Relaxed structures: Mo3VSe8

In Mo3VSe8, one Mo atom in 9 (site 2 of 2) was replaced by Cr or Ga. All runs used one cell of 36 atoms, in which the atoms and the lattice relaxed.

Cr substituting for Mo (site 2 of 2) in Mo3VSe8 (P-6m2), 1 in 9, spin-polarized, relaxed in r2SCAN+rVV10 (doubtful):
{"group": "P31m", "cell": {"a": 5.743, "c": 25.962}, "sites": [["Cr", "1a", 0, 0, 0.7506], ["Mo", "1a", 0, 0, 0.2496], ["Mo", "2b", "1/3", "2/3", 0.2496], ["Mo", "2b", "1/3", "2/3", 0.7507], ["Mo", "3c", 0, 0.6665, 0.5007], ["Se", "1a", 0, 0, 0.4371], ["Se", "1a", 0, 0, 0.5643], ["Se", "2b", "1/3", "2/3", 0.437], ["Se", "2b", "1/3", "2/3", 0.5644], ["Se", "3c", 0, 0.3243, 0.8128], ["Se", "3c", 0, 0.3245, 0.6883], ["Se", "3c", 0, 0.3333, 0.3133], ["Se", "3c", 0, 0.3333, 0.1859], ["Se", "3c", 0, 0.6662, 0.938], ["Se", "3c", 0, 0.6669, 0.0602], ["V", "1a", 0, 0, 0.9989], ["V", "2b", "1/3", "2/3", 0.9992]]}

Cr substituting for Mo (site 2 of 2) in Mo3VSe8 (P-6m2), 1 in 9, spin-polarized, relaxed in rVV10:
{"group": "P31m", "cell": {"a": 5.818, "c": 25.912}, "sites": [["Cr", "1a", 0, 0, 0.2488], ["Mo", "1a", 0, 0, 0.7511], ["Mo", "2b", "1/3", "2/3", 0.2488], ["Mo", "2b", "1/3", "2/3", 0.7511], ["Mo", "3c", 0, 0.3335, 0.4992], ["Se", "1a", 0, 0, 0.4343], ["Se", "1a", 0, 0, 0.5642], ["Se", "2b", "1/3", "2/3", 0.4341], ["Se", "2b", "1/3", "2/3", 0.5642], ["Se", "3c", 0, 0.3331, 0.9388], ["Se", "3c", 0, 0.3339, 0.063], ["Se", "3c", 0, 0.6667, 0.8161], ["Se", "3c", 0, 0.6667, 0.6861], ["Se", "3c", 0, 0.6776, 0.3121], ["Se", "3c", 0, 0.6777, 0.1856], ["V", "1a", 0, 0, 0.0011], ["V", "2b", "1/3", "2/3", 0.0008]]}

Ga substituting for Mo (site 2 of 2) in Mo3VSe8 (P-6m2), 1 in 9, spin-polarized, relaxed in r2SCAN+rVV10:
{"group": "P31m", "cell": {"a": 5.801, "c": 25.895}, "sites": [["Ga", "1a", 0, 0, 0.2517], ["Mo", "1a", 0, 0, 0.7507], ["Mo", "2b", "1/3", "2/3", 0.2476], ["Mo", "2b", "1/3", "2/3", 0.7507], ["Mo", "3c", 0, 0.3335, 0.5006], ["Se", "1a", 0, 0, 0.4372], ["Se", "1a", 0, 0, 0.5639], ["Se", "2b", "1/3", "2/3", 0.4372], ["Se", "2b", "1/3", "2/3", 0.564], ["Se", "3c", 0, 0.3333, 0.0609], ["Se", "3c", 0, 0.3334, 0.9391], ["Se", "3c", 0, 0.6525, 0.3128], ["Se", "3c", 0, 0.6592, 0.1845], ["Se", "3c", 0, 0.6667, 0.814], ["Se", "3c", 0, 0.6667, 0.6872], ["V", "1a", 0, 0, 0], ["V", "2b", "1/3", "2/3", 0]]}

Ga substituting for Mo (site 2 of 2) in Mo3VSe8 (P-6m2), 1 in 9, spin-polarized, relaxed in rVV10:
{"group": "P31m", "cell": {"a": 5.885, "c": 25.804}, "sites": [["Ga", "1a", 0, 0, 0.7438], ["Mo", "1a", 0, 0, 0.2486], ["Mo", "2b", "1/3", "2/3", 0.2486], ["Mo", "2b", "1/3", "2/3", 0.7544], ["Mo", "3c", 0, 0.6666, 0.4992], ["Se", "1a", 0, 0, 0.4345], ["Se", "1a", 0, 0, 0.5642], ["Se", "2b", "1/3", "2/3", 0.4345], ["Se", "2b", "1/3", "2/3", 0.5639], ["Se", "3c", 0, 0.3333, 0.3134], ["Se", "3c", 0, 0.3333, 0.1839], ["Se", "3c", 0, 0.3436, 0.8186], ["Se", "3c", 0, 0.3585, 0.6863], ["Se", "3c", 0, 0.6664, 0.9382], ["Se", "3c", 0, 0.6667, 0.0623], ["V", "1a", 0, 0, 0.0002], ["V", "2b", "1/3", "2/3", 0.0002]]}
